Relaxed structures from a DFT study of an N dangling bond (backed by two Si) near the interface of Si3N4 on Si(001)

They can include metastable forms and reference structures, such as a clean host or a free molecule. Learned potentials proposed many of the starting structures, and made any amorphous part.

A reaction's end (H19N72Si163, net moment 1 μB), relaxed in r2SCAN:
254
Lattice="11.5491 0 0 0 11.5491 0 0.5542 0.4135 28.1478" pbc="T T T"
N 6.858 3.521 0.044
Si 6.548 8.945 0.027
N 11.407 5.01 0.113
N 6.56 10.635 0.14
H 0.059 5.998 0.218
N 4.027 3.917 0.481
N 4.155 0.219 0.587
Si 9.722 0.437 0.791
Si 9.916 4.543 0.968
Si 9.708 8.458 0.953
Si 2.468 3.444 1.145
Si 5.632 3.789 1.218
Si 2.548 11.513 1.242
Si 2.806 7.718 1.327
Si 5.644 11.407 1.417
Si 5.202 7.832 1.542
Si 9.961 2.354 2.223
Si 2.115 5.657 2.345
Si 9.759 6.381 2.377
Si 5.873 5.806 2.506
Si 9.629 10.181 2.492
Si 5.989 1.91 2.585
Si 2.158 9.627 2.584
Si 2.261 1.799 2.717
Si 5.709 9.666 2.935
Si 8.033 2.156 3.729
Si 0.175 6.047 3.697
Si 0.196 2.141 3.793
Si 7.864 6.046 3.768
Si 0.093 9.877 3.769
Si 3.958 5.767 3.889
Si 7.816 9.847 3.955
Si 4.143 1.927 4.06
Si 3.833 9.734 4.225
Si 0.176 4.107 5.115
Si 7.924 4.077 5.119
Si 0.161 7.919 5.145
Si 0.158 0.219 5.2
Si 7.891 0.267 5.231
Si 7.848 7.881 5.244
Si 4.041 3.925 5.306
Si 3.948 7.693 5.322
Si 4 0.118 5.501
Si 9.824 4.058 6.519
Si 9.804 0.178 6.605
Si 2.058 4.03 6.566
Si 6.018 4.03 6.561
Si 2.016 7.849 6.613
Si 5.928 7.839 6.601
Si 9.804 7.86 6.554
Si 2.006 0.202 6.691
Si 6.009 0.184 6.687
Si 9.81 2.151 7.919
Si 9.81 5.95 7.938
Si 5.974 2.146 7.98
Si 2.035 2.153 7.988
Si 2.053 5.933 7.959
Si 5.965 5.93 7.96
Si 2.066 9.769 7.977
Si 5.971 9.756 7.976
Si 9.805 9.77 7.954
Si 4.006 2.158 9.292
Si 7.908 2.153 9.314
Si 11.709 5.938 9.337
Si 4.007 5.962 9.283
Si 7.887 5.952 9.31
Si 7.884 9.741 9.34
Si 4.018 9.776 9.304
Si 11.684 2.154 9.35
Si 11.714 9.748 9.353
Si 4.018 0.188 10.59
Si 7.892 0.187 10.599
Si 11.719 0.18 10.626
Si 3.997 4.074 10.674
Si 7.881 4.068 10.71
Si 11.717 4.065 10.739
Si 4.016 7.85 10.695
Si 7.874 7.822 10.737
Si 11.729 7.824 10.747
Si 5.951 0.229 11.916
Si 2.108 0.21 11.954
Si 5.915 4.093 12.032
Si 9.799 11.678 11.964
Si 2.114 4.088 12.092
Si 9.797 4.08 12.087
Si 2.124 7.836 12.12
Si 5.92 7.831 12.094
Si 9.798 7.789 12.107
Si 2.153 2.111 13.345
Si 5.886 2.136 13.3
Si 9.809 2.067 13.261
Si 9.8 9.766 13.35
Si 2.081 9.862 13.326
Si 5.985 9.873 13.264
Si 2.146 5.938 13.598
Si 5.886 5.916 13.551
Si 9.805 5.924 13.59
Si 7.853 2.036 14.523
Si 11.736 2.034 14.585
Si 4.06 10.025 14.566
Si 7.863 9.742 14.673
Si 11.714 9.785 14.708
Si 4.035 2.21 14.784
Si 7.812 5.851 14.915
Si 11.769 5.934 14.983
Si 4.037 5.928 15.109
Si 7.858 11.731 15.906
Si 4.142 8.219 15.959
Si 11.645 11.736 16.006
Si 4.035 0.291 16.106
Si 7.882 3.752 16.077
Si 11.733 3.802 16.087
Si 7.784 7.869 16.14
Si 11.844 7.989 16.238
Si 4.016 3.817 16.575
H 9.595 9.792 17.088
Si 9.688 0.694 17.269
Si 9.816 3.167 17.281
Si 9.748 8.313 17.308
Si 2.382 8.677 17.376
Si 6.045 11.716 17.391
Si 2.013 11.792 17.377
Si 5.921 8.534 17.465
Si 6.196 3.23 17.656
Si 1.827 3.313 17.723
N 6.096 10.143 18.164
N 2.141 10.25 18.215
N 1.653 1.645 18.45
N 6.298 1.559 18.455
N 2.796 7.404 18.495
N 5.664 7.391 18.74
H 11.61 7.163 18.85
N 9.835 4 18.866
N 6.678 4.344 18.948
N 1.359 4.513 18.931
H 6.435 6.748 18.897
H 6.797 10.105 18.914
N 11.158 9.889 19.321
N 4.043 5.091 19.429
Si 4.19 6.827 19.403
Si 9.954 11.153 19.373
Si 1.378 7.316 19.497
Si 9.839 8.724 19.618
Si 8.261 4.084 19.681
Si 11.358 4.244 19.769
Si 1.26 10.145 19.752
Si 0.82 1.364 20.032
N 8.792 10.097 20.132
N 10.709 0.872 20.174
Si 6.446 1.694 20.229
Si 5.398 4.31 20.197
Si 2.493 4.884 20.261
H 10.085 1.64 20.397
N 1.681 8.724 20.469
N 7.854 2.627 20.608
N 5.132 2.711 20.704
N 0.54 2.914 20.657
N 1.754 6.324 20.783
N 1.64 11.534 20.759
H 4.006 10.223 20.877
N 9.289 7.765 20.96
H 6.159 8.668 21.032
N 8.447 5.057 21.088
N 4.152 7.172 21.173
N 10.985 5.045 21.281
N 6.01 0.565 21.509
Si 2.562 7.725 21.511
H 6.551 5.796 21.627
Si 8.386 9.219 21.618
N 5.798 5.12 21.669
Si 9.664 6.189 21.728
N 6.65 9.233 21.722
H 11.235 10.197 21.733
N 3.11 4.371 21.811
N 4.003 10.393 21.884
Si 11.268 3.466 22.045
Si 8.332 3.6 21.993
H 11.364 9.563 22.111
Si 4.895 1.794 22.156
Si 4.295 5.716 22.216
Si 2.66 11.464 22.221
Si 5.714 10.568 22.287
N 3.181 1.571 22.355
N 9.8 2.757 22.383
Si 2.516 3.103 22.836
H 11.032 11.504 22.859
N 11.237 7.774 22.992
N 2.398 8.059 23.092
N 0.832 3.018 23.224
N 8.961 9.521 23.265
N 9.163 6.403 23.408
N 7.989 3.781 23.703
N 5.442 2.022 23.824
Si 1.026 7.404 23.844
Si 9.859 8.03 23.831
N 2.087 10.836 23.796
N 8.219 0.921 23.866
Si 9.105 2.389 23.897
N 4.225 5.941 23.925
N 10.875 11.565 23.862
N 6.039 10.812 24.008
N 1.397 5.769 24.058
Si 9.227 11.054 24.187
H 4.404 7.912 24.263
Si 2.622 9.216 24.293
Si 6.587 0.867 24.445
N 3.092 3.517 24.378
H 0.605 5.243 24.396
Si 8.353 5.31 24.469
Si 2.825 5.194 24.743
N 4.264 8.816 24.707
Si 11.977 2.729 24.845
Si 0.799 11.528 24.78
N 7.02 6.282 24.93
Si 5.478 5.633 25.04
N 10.267 2.51 25.078
Si 4.468 2.786 25.073
N 1.362 8.405 25.277
Si 5.527 9.76 25.282
N 1.286 1.475 25.551
N 10.087 8.38 25.575
N 5.234 4.126 25.811
N 11.938 4.074 25.907
N 8.806 10.827 25.875
N 9.092 4.88 26.013
N 6.576 0.998 26.198
Si 10.295 3.73 26.239
Si 11.653 9.007 26.238
N 11.913 10.688 26.156
N 3.923 1.722 26.327
N 6.97 8.828 26.302
Si 8.814 9.209 26.352
N 2.808 5.319 26.494
Si 6.75 7.062 26.468
N 4.755 10.566 26.547
N 5.171 6.511 26.605
Si 2.302 1.706 26.943
Si 5.037 0.626 27.003
H 3.987 10.055 26.961
Si 8.003 11.926 27.031
Si 4.429 5.047 27.082
Si 1.41 4.563 27.154
H 10.235 3.27 27.633
Si 8.57 5.078 27.674
N 7.77 6.572 27.723
Si 12.009 11.041 27.823
N 9.031 1.315 27.921
N 2.046 3.17 27.95
H 2.971 8.317 28.048
N 11.604 9.222 28.03
N 2.035 11.874 28.011
H 7.743 2.965 28.122
H 8.373 7.302 28.092
N 8.831 8.992 28.073

A reaction's end (H19N72Si163, net moment 1 μB), relaxed in r2SCAN:
254
Lattice="11.5491 0 0 0 11.5491 0 0.5542 0.4135 28.1478" pbc="T T T"
N 6.861 3.528 0.029
Si 6.56 8.947 0.044
N 11.401 5.027 0.091
N 6.557 10.636 0.124
H 0.107 5.991 0.272
N 4.038 3.933 0.466
N 4.158 0.221 0.574
Si 9.715 0.456 0.799
Si 9.922 4.557 0.977
Si 9.716 8.466 0.974
Si 2.479 3.46 1.146
Si 5.641 3.797 1.214
Si 2.55 11.519 1.239
Si 2.812 7.724 1.326
Si 5.646 11.413 1.413
Si 5.207 7.832 1.545
Si 9.966 2.368 2.217
Si 2.123 5.663 2.344
Si 9.767 6.388 2.375
Si 5.883 5.807 2.508
Si 9.63 10.204 2.484
Si 5.991 1.916 2.578
Si 2.162 9.636 2.576
Si 2.266 1.805 2.706
Si 5.715 9.676 2.93
Si 8.035 2.161 3.725
Si 0.182 6.055 3.7
Si 0.199 2.147 3.788
Si 7.871 6.05 3.771
Si 0.097 9.883 3.767
Si 3.964 5.771 3.887
Si 7.823 9.848 3.953
Si 4.145 1.93 4.056
Si 3.838 9.733 4.22
Si 0.18 4.108 5.109
Si 7.926 4.079 5.116
Si 0.164 7.925 5.141
Si 0.162 0.223 5.194
Si 7.891 0.27 5.226
Si 7.85 7.886 5.241
Si 4.044 3.927 5.301
Si 3.947 7.699 5.318
Si 4.002 0.121 5.494
Si 9.825 4.059 6.516
Si 9.806 0.179 6.6
Si 2.059 4.031 6.562
Si 6.017 4.032 6.56
Si 2.018 7.846 6.612
Si 5.928 7.838 6.599
Si 9.807 7.859 6.552
Si 2.01 0.202 6.688
Si 6.01 0.186 6.684
Si 9.809 2.151 7.915
Si 9.81 5.949 7.935
Si 5.974 2.147 7.979
Si 2.035 2.153 7.985
Si 2.05 5.932 7.958
Si 5.965 5.931 7.958
Si 2.064 9.767 7.974
Si 5.969 9.755 7.973
Si 9.803 9.768 7.951
Si 4.004 2.155 9.293
Si 7.906 2.151 9.315
Si 11.683 2.151 9.348
Si 7.884 5.949 9.31
Si 11.708 5.933 9.336
Si 4.005 5.957 9.283
Si 7.881 9.74 9.338
Si 4.016 9.775 9.304
Si 11.713 9.746 9.351
Si 4.014 0.186 10.592
Si 7.888 0.184 10.6
Si 11.713 0.176 10.625
Si 3.995 4.071 10.678
Si 7.878 4.067 10.712
Si 11.712 4.062 10.741
Si 4.011 7.847 10.696
Si 7.869 7.819 10.737
Si 11.724 7.818 10.745
Si 5.947 0.224 11.918
Si 2.101 0.205 11.955
Si 5.911 4.087 12.038
Si 9.795 11.672 11.965
Si 2.109 4.081 12.094
Si 9.794 4.073 12.089
Si 2.116 7.832 12.118
Si 5.915 7.829 12.096
Si 9.793 7.784 12.106
Si 2.144 2.104 13.35
Si 5.88 2.129 13.307
Si 9.804 2.06 13.264
Si 2.072 9.856 13.327
Si 5.974 9.871 13.272
Si 9.793 9.759 13.352
Si 2.139 5.933 13.598
Si 5.879 5.913 13.555
Si 9.8 5.919 13.591
Si 7.851 2.022 14.524
Si 11.726 2.025 14.59
Si 4.046 10.021 14.568
Si 7.859 9.738 14.673
Si 11.706 9.78 14.71
Si 4.026 2.196 14.786
Si 7.808 5.846 14.916
Si 11.761 5.927 14.983
Si 4.026 5.927 15.111
Si 7.845 11.72 15.916
Si 4.124 8.22 15.97
Si 11.642 11.727 16.016
Si 4.016 0.282 16.119
Si 7.869 3.743 16.074
Si 11.721 3.794 16.092
Si 7.768 7.866 16.143
Si 11.841 7.979 16.242
Si 4 3.809 16.568
H 9.606 9.786 17.124
Si 9.68 0.684 17.272
Si 9.801 3.158 17.277
Si 9.74 8.299 17.3
Si 2.363 8.679 17.391
Si 6.029 11.703 17.386
Si 1.996 11.79 17.39
Si 5.908 8.531 17.466
Si 6.176 3.22 17.641
Si 1.815 3.315 17.725
N 6.075 10.134 18.18
N 2.119 10.249 18.249
N 1.637 1.646 18.47
N 6.283 1.552 18.452
N 2.777 7.43 18.541
N 5.661 7.38 18.744
H 6.388 6.672 18.809
N 9.814 3.998 18.868
N 6.658 4.338 18.942
N 1.345 4.528 18.936
H 11.589 7.182 18.895
H 6.808 10.099 18.899
N 4.027 5.1 19.436
Si 4.184 6.834 19.408
N 11.14 9.891 19.402
Si 9.928 11.158 19.382
Si 1.361 7.33 19.533
Si 9.824 8.709 19.607
Si 8.236 4.067 19.666
Si 11.34 4.248 19.756
Si 1.256 10.152 19.781
Si 0.796 1.371 20.037
N 8.76 10.076 20.117
N 10.682 0.872 20.198
Si 6.425 1.686 20.213
Si 5.38 4.304 20.187
Si 2.478 4.893 20.263
H 10.063 1.65 20.398
N 1.644 8.733 20.536
N 7.836 2.617 20.606
N 5.116 2.707 20.698
N 0.516 2.924 20.653
N 1.749 6.333 20.814
N 1.615 11.542 20.789
H 4.01 10.248 20.872
N 9.308 7.759 20.983
H 6.151 8.678 21.019
N 8.403 5.046 21.082
N 4.159 7.174 21.184
N 10.961 5.062 21.269
N 6.001 0.562 21.502
Si 2.58 7.726 21.528
H 6.526 5.797 21.606
Si 8.367 9.218 21.602
H 11.135 10.141 21.629
N 5.789 5.106 21.665
Si 9.606 6.148 21.683
N 6.638 9.222 21.731
N 3.098 4.375 21.812
N 3.998 10.394 21.883
Si 11.258 3.48 22.041
Si 8.31 3.584 21.988
Si 4.895 1.795 22.153
Si 4.292 5.706 22.212
Si 2.662 11.473 22.226
Si 5.711 10.571 22.289
N 3.18 1.575 22.36
N 9.793 2.766 22.374
H 11.569 8.762 22.504
Si 2.513 3.105 22.834
H 11.033 11.535 22.82
N 11.306 7.946 23.058
N 2.41 8.08 23.113
N 0.829 3.036 23.215
N 8.969 9.53 23.242
N 9.284 6.408 23.416
N 7.999 3.799 23.7
N 5.447 2.03 23.814
Si 9.819 8.07 23.841
N 2.099 10.839 23.802
N 10.892 11.536 23.832
N 8.228 0.936 23.858
Si 9.113 2.405 23.897
N 4.223 5.945 23.917
Si 1.109 7.423 23.935
N 6.058 10.818 24
N 1.366 5.781 24.088
H 4.439 7.92 24.238
Si 9.233 11.075 24.187
Si 2.67 9.246 24.315
Si 6.593 0.877 24.443
N 3.088 3.524 24.374
H 0.602 5.267 24.516
Si 8.39 5.316 24.475
Si 2.831 5.197 24.746
N 4.304 8.821 24.689
Si 11.989 2.74 24.839
Si 0.806 11.538 24.78
N 7.045 6.295 24.887
Si 5.497 5.637 25.02
N 10.282 2.51 25.068
Si 4.472 2.791 25.068
N 1.411 8.428 25.328
Si 5.561 9.766 25.285
N 1.298 1.484 25.537
N 10.101 8.389 25.563
N 5.242 4.135 25.792
N 11.949 4.082 25.901
N 8.814 10.831 25.862
N 9.113 4.879 26.009
N 6.581 1.004 26.188
Si 10.308 3.72 26.247
N 11.902 10.707 26.152
N 3.929 1.728 26.315
N 6.986 8.835 26.283
Si 11.67 9.03 26.267
Si 6.771 7.071 26.445
Si 8.823 9.219 26.36
N 2.816 5.333 26.486
N 4.752 10.575 26.521
N 5.195 6.516 26.571
Si 2.311 1.715 26.942
Si 5.04 0.629 27
H 4.039 10.034 26.991
Si 8.005 11.934 27.033
Si 4.444 5.059 27.072
Si 1.418 4.573 27.159
H 10.262 3.253 27.63
Si 8.585 5.079 27.679
N 7.793 6.579 27.69
Si 12.003 11.072 27.829
N 9.037 1.326 27.901
N 2.058 3.18 27.939
H 2.984 8.322 28.044
N 11.606 9.243 28.034
N 2.041 11.882 27.998
H 7.755 2.973 28.123
H 8.384 7.308 28.078
N 8.842 8.997 28.07

A reaction's end (H19N72Si163, net moment 1 μB), relaxed in r2SCAN:
254
Lattice="11.5491 0 0 0 11.5491 0 0.5542 0.4135 28.1478" pbc="T T T"
N 6.855 3.522 0.043
Si 6.546 8.947 0.025
N 11.405 5.01 0.112
N 6.559 10.637 0.139
H 0.057 5.998 0.218
N 4.024 3.918 0.481
N 4.153 0.22 0.586
Si 9.721 0.439 0.789
Si 9.913 4.543 0.967
Si 9.706 8.459 0.951
Si 2.465 3.445 1.145
Si 5.629 3.791 1.218
Si 2.546 11.514 1.241
Si 2.804 7.719 1.327
Si 5.643 11.408 1.416
Si 5.2 7.834 1.541
Si 9.959 2.355 2.222
Si 2.113 5.659 2.345
Si 9.757 6.382 2.376
Si 5.871 5.807 2.506
Si 9.627 10.183 2.491
Si 5.987 1.912 2.584
Si 2.156 9.628 2.584
Si 2.259 1.8 2.716
Si 5.707 9.668 2.935
Si 8.03 2.157 3.729
Si 0.173 6.049 3.696
Si 0.194 2.143 3.792
Si 7.862 6.047 3.767
Si 0.09 9.879 3.768
Si 3.955 5.769 3.888
Si 7.814 9.848 3.954
Si 4.14 1.929 4.059
Si 3.831 9.736 4.225
Si 0.174 4.108 5.114
Si 7.922 4.079 5.118
Si 0.159 7.921 5.144
Si 0.156 0.22 5.199
Si 7.889 0.269 5.23
Si 7.846 7.883 5.243
Si 4.039 3.927 5.305
Si 3.946 7.695 5.321
Si 3.998 0.12 5.5
Si 9.822 4.06 6.518
Si 9.803 0.18 6.604
Si 2.056 4.032 6.565
Si 6.016 4.032 6.56
Si 5.926 7.841 6.6
Si 2.014 7.851 6.612
Si 9.802 7.862 6.553
Si 2.004 0.204 6.69
Si 6.008 0.186 6.686
Si 9.808 2.152 7.918
Si 9.809 5.952 7.937
Si 5.973 2.148 7.979
Si 2.033 2.155 7.987
Si 2.051 5.935 7.958
Si 5.963 5.932 7.959
Si 2.064 9.771 7.976
Si 5.969 9.758 7.975
Si 9.803 9.771 7.953
Si 4.004 2.16 9.291
Si 7.906 2.155 9.313
Si 11.682 2.156 9.349
Si 11.707 5.94 9.336
Si 4.005 5.964 9.282
Si 7.885 5.954 9.309
Si 7.882 9.743 9.339
Si 4.017 9.778 9.303
Si 11.712 9.749 9.352
Si 4.016 0.191 10.589
Si 7.891 0.189 10.598
Si 11.717 0.182 10.625
Si 3.995 4.076 10.673
Si 7.879 4.07 10.709
Si 11.715 4.067 10.739
Si 7.872 7.824 10.736
Si 11.728 7.826 10.746
Si 4.014 7.852 10.694
Si 5.95 0.231 11.915
Si 2.107 0.212 11.953
Si 5.913 4.095 12.031
Si 9.797 11.68 11.963
Si 2.112 4.09 12.091
Si 9.796 4.082 12.086
Si 2.122 7.837 12.119
Si 5.918 7.833 12.093
Si 9.796 7.79 12.106
Si 2.152 2.113 13.344
Si 5.885 2.138 13.299
Si 9.808 2.069 13.259
Si 9.798 9.768 13.348
Si 2.079 9.864 13.325
Si 5.983 9.875 13.263
Si 5.884 5.917 13.549
Si 2.145 5.94 13.597
Si 9.804 5.926 13.589
Si 7.852 2.038 14.522
Si 11.735 2.036 14.584
Si 4.058 10.028 14.564
Si 7.862 9.745 14.672
Si 11.712 9.786 14.707
Si 4.034 2.212 14.784
Si 7.811 5.853 14.914
Si 11.767 5.936 14.981
Si 4.036 5.93 15.108
Si 7.858 11.733 15.905
Si 4.141 8.221 15.957
Si 11.644 11.738 16.005
Si 4.034 0.293 16.105
Si 7.882 3.754 16.076
Si 11.732 3.804 16.086
Si 7.782 7.871 16.138
Si 11.843 7.99 16.236
Si 4.015 3.818 16.575
H 9.593 9.794 17.086
Si 9.688 0.697 17.269
Si 9.816 3.17 17.28
Si 9.746 8.315 17.307
Si 2.381 8.678 17.375
Si 6.045 11.718 17.39
Si 2.011 11.793 17.375
Si 5.92 8.535 17.462
Si 6.197 3.232 17.656
Si 1.826 3.314 17.722
N 6.095 10.144 18.162
N 2.14 10.252 18.213
N 1.651 1.646 18.448
N 6.298 1.561 18.455
N 2.795 7.404 18.493
N 5.663 7.391 18.737
H 11.61 7.161 18.847
N 9.835 4.002 18.865
N 6.678 4.346 18.947
N 1.359 4.514 18.931
H 6.434 6.748 18.893
H 6.796 10.105 18.913
N 11.156 9.892 19.319
N 4.043 5.092 19.428
Si 4.19 6.829 19.401
Si 9.953 11.155 19.372
Si 1.377 7.316 19.494
Si 9.837 8.725 19.616
Si 8.261 4.087 19.682
Si 11.358 4.245 19.769
Si 1.259 10.146 19.75
Si 0.819 1.365 20.031
N 8.79 10.1 20.13
N 10.707 0.872 20.175
Si 6.446 1.696 20.229
Si 5.398 4.312 20.197
Si 2.494 4.885 20.26
H 10.083 1.64 20.401
N 1.678 8.724 20.466
N 7.854 2.63 20.608
N 5.132 2.713 20.704
N 0.539 2.914 20.657
N 1.754 6.325 20.78
N 1.639 11.535 20.758
H 4.005 10.226 20.875
N 9.288 7.767 20.958
H 6.158 8.669 21.031
N 8.45 5.06 21.088
N 4.152 7.174 21.172
N 10.986 5.046 21.281
N 6.009 0.567 21.508
Si 2.561 7.726 21.507
H 6.552 5.798 21.627
Si 8.385 9.221 21.616
N 5.798 5.123 21.668
Si 9.668 6.193 21.731
N 6.649 9.235 21.721
H 11.241 10.196 21.732
N 3.109 4.372 21.81
N 4.002 10.395 21.883
Si 11.267 3.467 22.045
Si 8.332 3.603 21.993
H 11.364 9.562 22.109
Si 4.895 1.796 22.155
Si 4.294 5.718 22.215
Si 2.659 11.466 22.219
Si 5.713 10.569 22.285
N 3.18 1.572 22.353
N 9.799 2.759 22.383
Si 2.515 3.104 22.835
H 11.029 11.512 22.858
N 11.23 7.763 22.988
N 2.393 8.06 23.088
N 0.831 3.018 23.224
N 8.961 9.523 23.263
N 9.157 6.404 23.408
N 7.987 3.782 23.702
N 5.441 2.024 23.823
Si 1.022 7.402 23.84
Si 9.856 8.03 23.829
N 2.086 10.837 23.794
N 8.217 0.922 23.865
Si 9.103 2.389 23.897
N 4.223 5.942 23.925
N 10.873 11.568 23.861
N 6.037 10.813 24.007
N 1.396 5.768 24.056
Si 9.226 11.056 24.186
H 4.401 7.913 24.263
Si 2.618 9.216 24.29
Si 6.586 0.868 24.444
N 3.091 3.518 24.378
H 0.604 5.243 24.397
Si 8.35 5.311 24.47
Si 2.823 5.195 24.742
N 4.26 8.817 24.705
Si 11.975 2.729 24.844
Si 0.798 11.53 24.778
N 7.018 6.283 24.931
Si 5.475 5.635 25.04
N 10.265 2.51 25.078
Si 4.467 2.787 25.073
N 1.356 8.406 25.271
Si 5.523 9.761 25.28
N 1.285 1.476 25.551
N 10.085 8.382 25.572
N 5.231 4.128 25.812
N 11.937 4.075 25.905
N 8.805 10.828 25.874
N 9.09 4.88 26.013
N 6.575 0.999 26.196
Si 10.293 3.731 26.239
Si 11.65 9.008 26.236
N 11.912 10.688 26.154
N 3.922 1.723 26.326
N 6.968 8.829 26.301
Si 8.811 9.21 26.35
N 2.805 5.32 26.493
Si 6.747 7.063 26.469
N 4.753 10.567 26.546
N 5.168 6.513 26.606
Si 2.3 1.707 26.942
Si 5.035 0.627 27.003
H 3.985 10.056 26.961
Si 8.001 11.927 27.029
Si 4.426 5.049 27.082
Si 1.407 4.564 27.153
H 10.237 3.272 27.633
Si 8.567 5.079 27.674
N 7.767 6.573 27.723
Si 12.007 11.042 27.821
N 9.03 1.317 27.918
N 2.043 3.17 27.949
H 2.968 8.318 28.049
N 11.601 9.223 28.028
N 2.034 11.875 28.01
H 7.739 2.967 28.121
H 8.371 7.302 28.093
N 8.829 8.993 28.071
